Relaxed structures: CaTaN2

Films of CaTaN2 were cut with (10-10) or (11-20) faces. Each has the bulk's composition, and bare surfaces. Indices refer to the conventional cell of the ordered crystal (R-3m). The in-plane lattice was held at the bulk's, and all atoms relaxed.

CaTaN2 (R-3m), relaxed in r2SCAN:
{"group": "R-3m", "cell": {"a": 3.163, "c": 16.636}, "sites": [["Ca", "3a", 0, 0, 0], ["N", "6c", 0, 0, 0.2375], ["Ta", "3b", 0, 0, 0.5]]}

CaTaN2 (R-3m), relaxed in r2SCAN+SOC:
{"group": "R-3m", "cell": {"a": 3.163, "c": 16.634}, "sites": [["Ca", "3a", 0, 0, 0], ["N", "6c", 0, 0, 0.2375], ["Ta", "3b", 0, 0, 0.5]]}

The (10-10) surface of CaTaN2 (R-3m), 9.1 Å film, relaxed in r2SCAN:
40
Lattice="3.1634 0 0 0 16.6362 0 0 0 21.1666" pbc="T T F"
Ca 1.582 5.664 6.327
N 1.582 9.532 6.589
N 1.582 1.896 6.664
Ca 0 11.019 6.712
Ta 1.582 13.935 6.816
N 0 15.034 7.328
Ta 0 2.73 7.442
N 0 7.068 7.375
Ta 1.582 8.364 7.972
Ca 1.582 0.082 8.163
N 1.582 12.717 8.269
N 1.582 4.043 8.377
N 0 1.664 9.218
Ca 0 5.568 9.158
N 0 9.364 9.207
Ta 0 13.905 9.385
Ca 1.582 11.012 9.978
N 1.582 15.166 10.109
Ta 1.582 2.885 10.204
N 1.582 7.125 10.233
N 0 3.966 10.933
Ta 0 8.206 10.963
N 0 12.561 11.058
Ca 0 0.079 11.189
Ta 1.582 13.822 11.782
N 1.582 9.426 11.948
N 1.582 1.727 11.96
Ca 1.582 5.523 12.008
N 0 7.048 12.789
N 0 15.01 12.898
Ca 0 11.009 13.003
Ta 0 2.726 13.195
Ta 1.582 8.36 13.725
N 1.582 4.023 13.792
N 1.582 12.693 13.838
Ta 0 13.792 14.35
Ca 1.582 0.072 14.455
N 0 9.195 14.502
N 0 1.559 14.578
Ca 0 5.426 14.839

The (10-10) surface of CaTaN2 (R-3m), 9.1 Å film, relaxed in PBEsol:
40
Lattice="3.1433 0 0 0 16.5393 0 0 0 21.1666" pbc="T T F"
Ca 1.572 5.625 6.385
N 1.572 9.455 6.602
N 1.572 1.876 6.686
Ca 0 10.924 6.829
Ta 1.572 13.83 6.823
N 0 6.994 7.388
N 0 14.935 7.357
Ta 0 2.695 7.504
Ta 1.572 8.297 8.008
Ca 1.572 0.047 8.186
N 1.572 12.619 8.286
N 1.572 4.015 8.388
N 0 1.63 9.239
Ca 0 5.528 9.185
N 0 9.334 9.196
Ta 0 13.818 9.372
Ca 1.572 10.962 10.003
N 1.572 15.074 10.121
Ta 1.572 2.85 10.227
N 1.572 7.078 10.208
Ta 0 8.177 10.94
N 0 3.948 10.958
N 0 12.491 11.045
Ca 0 0.065 11.163
Ta 1.572 13.748 11.795
N 1.572 9.396 11.927
N 1.572 1.692 11.97
Ca 1.572 5.499 11.982
N 0 7.012 12.778
N 0 14.946 12.881
Ca 0 10.98 12.981
Ta 0 2.729 13.159
Ta 1.572 8.331 13.662
N 1.572 4.033 13.779
N 1.572 12.631 13.81
Ca 1.572 0.102 14.337
Ta 0 13.735 14.343
N 0 9.15 14.481
N 0 1.571 14.565
Ca 0 5.401 14.782

The (10-10) surface of CaTaN2 (R-3m), 9.1 Å film, relaxed in r2SCAN+SOC:
40
Lattice="3.1628 0 0 0 16.6336 0 0 0 21.1666" pbc="T T F"
Ca 1.581 5.667 6.328
N 1.581 9.537 6.594
N 1.581 1.897 6.665
Ca 0 11.026 6.715
Ta 1.581 13.934 6.815
N 0 15.028 7.329
Ta 0 2.732 7.441
N 0 7.07 7.375
Ta 1.581 8.366 7.973
Ca 1.581 0.081 8.162
N 1.581 12.716 8.271
N 1.581 4.043 8.376
N 0 1.665 9.218
Ca 0 5.569 9.158
N 0 9.361 9.21
Ta 0 13.903 9.385
Ca 1.581 11.012 9.98
N 1.581 15.165 10.106
Ta 1.581 2.885 10.203
N 1.581 7.123 10.235
N 0 3.966 10.932
Ta 0 8.205 10.964
N 0 12.557 11.06
Ca 0 0.077 11.187
Ta 1.581 13.82 11.781
N 1.581 9.424 11.949
N 1.581 1.728 11.957
Ca 1.581 5.52 12.008
N 0 7.047 12.791
N 0 15.007 12.896
Ca 0 11.008 13.005
Ta 0 2.723 13.193
Ta 1.581 8.357 13.725
N 1.581 4.019 13.791
N 1.581 12.695 13.838
Ta 0 13.788 14.351
Ca 1.581 0.063 14.452
N 0 9.192 14.502
N 0 1.552 14.573
Ca 0 5.422 14.839

The (11-20) surface of CaTaN2 (R-3m), 9.4 Å film, relaxed in r2SCAN:
24
Lattice="5.8384 -0.0009 0 -1.7132 5.2044 0 0 0 20.8584" pbc="T T F"
Ca -0.857 2.602 6.221
N 1.357 1.251 6.565
N 2.769 3.953 6.565
Ta 2.919 0 6.888
N 3.858 1.415 7.942
Ta 2.063 2.602 7.911
N 0.267 3.789 7.942
Ca 0 0 8.018
N 1.259 1.373 9.646
Ca -0.857 2.602 9.623
N 2.866 3.83 9.646
Ta 2.919 0 9.675
Ca 0 0 11.235
N 3.723 1.228 11.213
Ta 2.063 2.602 11.183
N 0.403 3.975 11.213
Ca -0.857 2.602 12.84
Ta 2.919 0 12.947
N 1.124 1.186 12.916
N 3.001 4.017 12.916
Ta 2.063 2.602 13.971
N 3.625 1.351 14.293
N 0.5 3.853 14.293
Ca 0 0 14.637

The (11-20) surface of CaTaN2 (R-3m), 9.4 Å film, relaxed in PBEsol:
24
Lattice="5.8041 0 0 -1.7023 5.1714 0 0 0 20.8584" pbc="T T F"
Ca -0.851 2.586 6.274
N 1.346 1.246 6.561
N 2.755 3.926 6.561
Ta 2.902 0 6.868
Ca 0 0 8.031
N 3.819 1.357 7.986
Ta 2.051 2.586 7.969
N 0.283 3.815 7.986
N 1.22 1.365 9.638
Ca -0.851 2.586 9.632
N 2.882 3.806 9.638
Ta 2.902 0 9.727
Ta 2.051 2.586 11.131
Ca 0 0 11.226
N 3.733 1.221 11.22
N 0.369 3.951 11.22
Ca -0.851 2.586 12.828
Ta 2.902 0 12.89
N 1.134 1.229 12.872
N 2.968 3.942 12.872
Ta 2.051 2.586 13.991
N 3.606 1.34 14.298
N 0.495 3.831 14.298
Ca 0 0 14.584

The (11-20) surface of CaTaN2 (R-3m), 9.4 Å film, relaxed in r2SCAN+SOC:
24
Lattice="5.8375 -0.0008 0 -1.7129 5.2034 0 0 0 20.8584" pbc="T T F"
Ca -0.856 2.602 6.222
N 1.357 1.25 6.567
N 2.768 3.952 6.567
Ta 2.919 0 6.887
N 3.857 1.413 7.943
Ta 2.062 2.601 7.913
N 0.268 3.789 7.943
Ca 0 0 8.019
N 1.259 1.373 9.646
Ca -0.856 2.602 9.623
N 2.866 3.829 9.646
Ta 2.919 0 9.677
Ca 0 0 11.236
N 3.722 1.228 11.212
Ta 2.062 2.601 11.182
N 0.402 3.975 11.212
Ca -0.856 2.602 12.839
Ta 2.919 0 12.946
N 1.125 1.188 12.915
N 3 4.015 12.915
Ta 2.062 2.601 13.972
N 3.624 1.351 14.291
N 0.5 3.852 14.291
Ca 0 0 14.636
